Relaxed crystal structures

Sc2TaCo3 (Cmmm), relaxed in r2SCAN:
{"group": "Cmmm", "cell": {"a": 4.413, "b": 13.314, "c": 3.093}, "sites": [["Sc", "4i", 0, 0.3319, 0], ["Ta", "2a", 0, 0, 0], ["Co", "2c", 0.5, 0, 0.5], ["Co", "4j", 0, 0.155, 0.5]]}

Sc2TaC3 (Immm), relaxed in r2SCAN:
{"group": "Immm", "cell": {"a": 3.228, "b": 9.776, "c": 4.544}, "sites": [["Ta", "2a", 0, 0, 0], ["Sc", "4g", 0, 0.3328, 0], ["C", "2c", 0.5, 0.5, 0], ["C", "4h", 0, 0.3452, 0.5]]}

Sc2WC3 (Immm), relaxed in r2SCAN:
{"group": "Immm", "cell": {"a": 3.172, "b": 9.681, "c": 4.462}, "sites": [["W", "2a", 0, 0, 0], ["Sc", "4g", 0, 0.3325, 0], ["C", "2c", 0.5, 0.5, 0], ["C", "4h", 0, 0.3472, 0.5]]}

Sc2WC3 (C2/m), relaxed in r2SCAN:
{"group": "C2/m", "cell": {"a": 5.501, "b": 9.53, "c": 5.565, "beta": 109.3}, "sites": [["W", "4g", 0, 0.1677, 0], ["Sc", "2b", 0, 0.5, 0], ["Sc", "2c", 0, 0, 0.5], ["Sc", "4h", 0, 0.6649, 0.5], ["C", "4i", 0.232, 0, 0.2334], ["C", "8j", 0.2506, 0.3271, 0.2323]]}

Sc2HfIr3 (Cmmm), relaxed in r2SCAN:
{"group": "Cmmm", "cell": {"a": 4.647, "b": 13.954, "c": 3.138}, "sites": [["Sc", "4i", 0, 0.3314, 0], ["Hf", "2a", 0, 0, 0], ["Ir", "2c", 0.5, 0, 0.5], ["Ir", "4j", 0, 0.1632, 0.5]]}

LuSc2Ir3 (Cmmm), no spin, relaxed in r2SCAN:
{"group": "Cmmm", "cell": {"a": 4.618, "b": 13.814, "c": 3.244}, "sites": [["Sc", "4i", 0, 0.3326, 0], ["Lu", "2a", 0, 0, 0], ["Ir", "2c", 0.5, 0, 0.5], ["Ir", "4j", 0, 0.1707, 0.5]]}

LuSc2Pt3 (Cmmm), relaxed in r2SCAN:
{"group": "Cmmm", "cell": {"a": 4.702, "b": 14.087, "c": 3.334}, "sites": [["Sc", "4i", 0, 0.3329, 0], ["Lu", "2a", 0, 0, 0], ["Pt", "2c", 0.5, 0, 0.5], ["Pt", "4j", 0, 0.1736, 0.5]]}

Sc2HfPt3 (Cmcm), relaxed in r2SCAN:
{"group": "Cmcm", "cell": {"a": 10.222, "b": 10.081, "c": 4.34}, "sites": [["Hf", "4c", 0, 0.1446, 0.25], ["Sc", "8g", 0.332, 0.1389, 0.25], ["Pt", "4c", 0, 0.4091, 0.25], ["Pt", "8g", 0.3396, 0.4093, 0.25]]}

Sc2WC3 (P3112), relaxed in r2SCAN:
{"group": "P3_112", "cell": {"a": 5.534, "c": 7.759}, "sites": [["W", "3a", 0.1096, 0.8904, "1/3"], ["Sc", "3a", 0.4434, 0.5566, "1/3"], ["Sc", "3a", 0.7758, 0.2242, "1/3"], ["C", "3b", 0.0971, 0.9029, "5/6"], ["C", "3b", 0.4442, 0.5558, "5/6"], ["C", "3b", 0.7912, 0.2088, "5/6"]]}

Sc2HfAu3 (Cmmm), no spin, relaxed in r2SCAN:
{"group": "Cmmm", "cell": {"a": 4.801, "b": 14.408, "c": 3.37}, "sites": [["Sc", "4i", 0, 0.3311, 0], ["Hf", "2a", 0, 0, 0], ["Au", "2c", 0.5, 0, 0.5], ["Au", "4j", 0, 0.1629, 0.5]]}

Sc2HfAu3 (P21/m), no spin, relaxed in r2SCAN:
{"group": "P2_1/m", "cell": {"a": 3.394, "b": 13.399, "c": 5.394, "beta": 104}, "sites": [["Sc", "4f", 0.8739, 0.0825, 0.2118], ["Hf", "2e", 0.1248, 0.25, 0.7815], ["Au", "2e", 0.4109, 0.25, 0.3126], ["Au", "4f", 0.5804, 0.0856, 0.6744]]}

Sc2HfAu3 (P21/m), relaxed in r2SCAN:
{"group": "P2_1/m", "cell": {"a": 3.394, "b": 13.401, "c": 5.393, "beta": 103.97}, "sites": [["Sc", "4f", 0.8742, 0.0825, 0.2116], ["Hf", "2e", 0.1246, 0.25, 0.7817], ["Au", "2e", 0.4111, 0.25, 0.3127], ["Au", "4f", 0.5802, 0.0856, 0.6743]]}
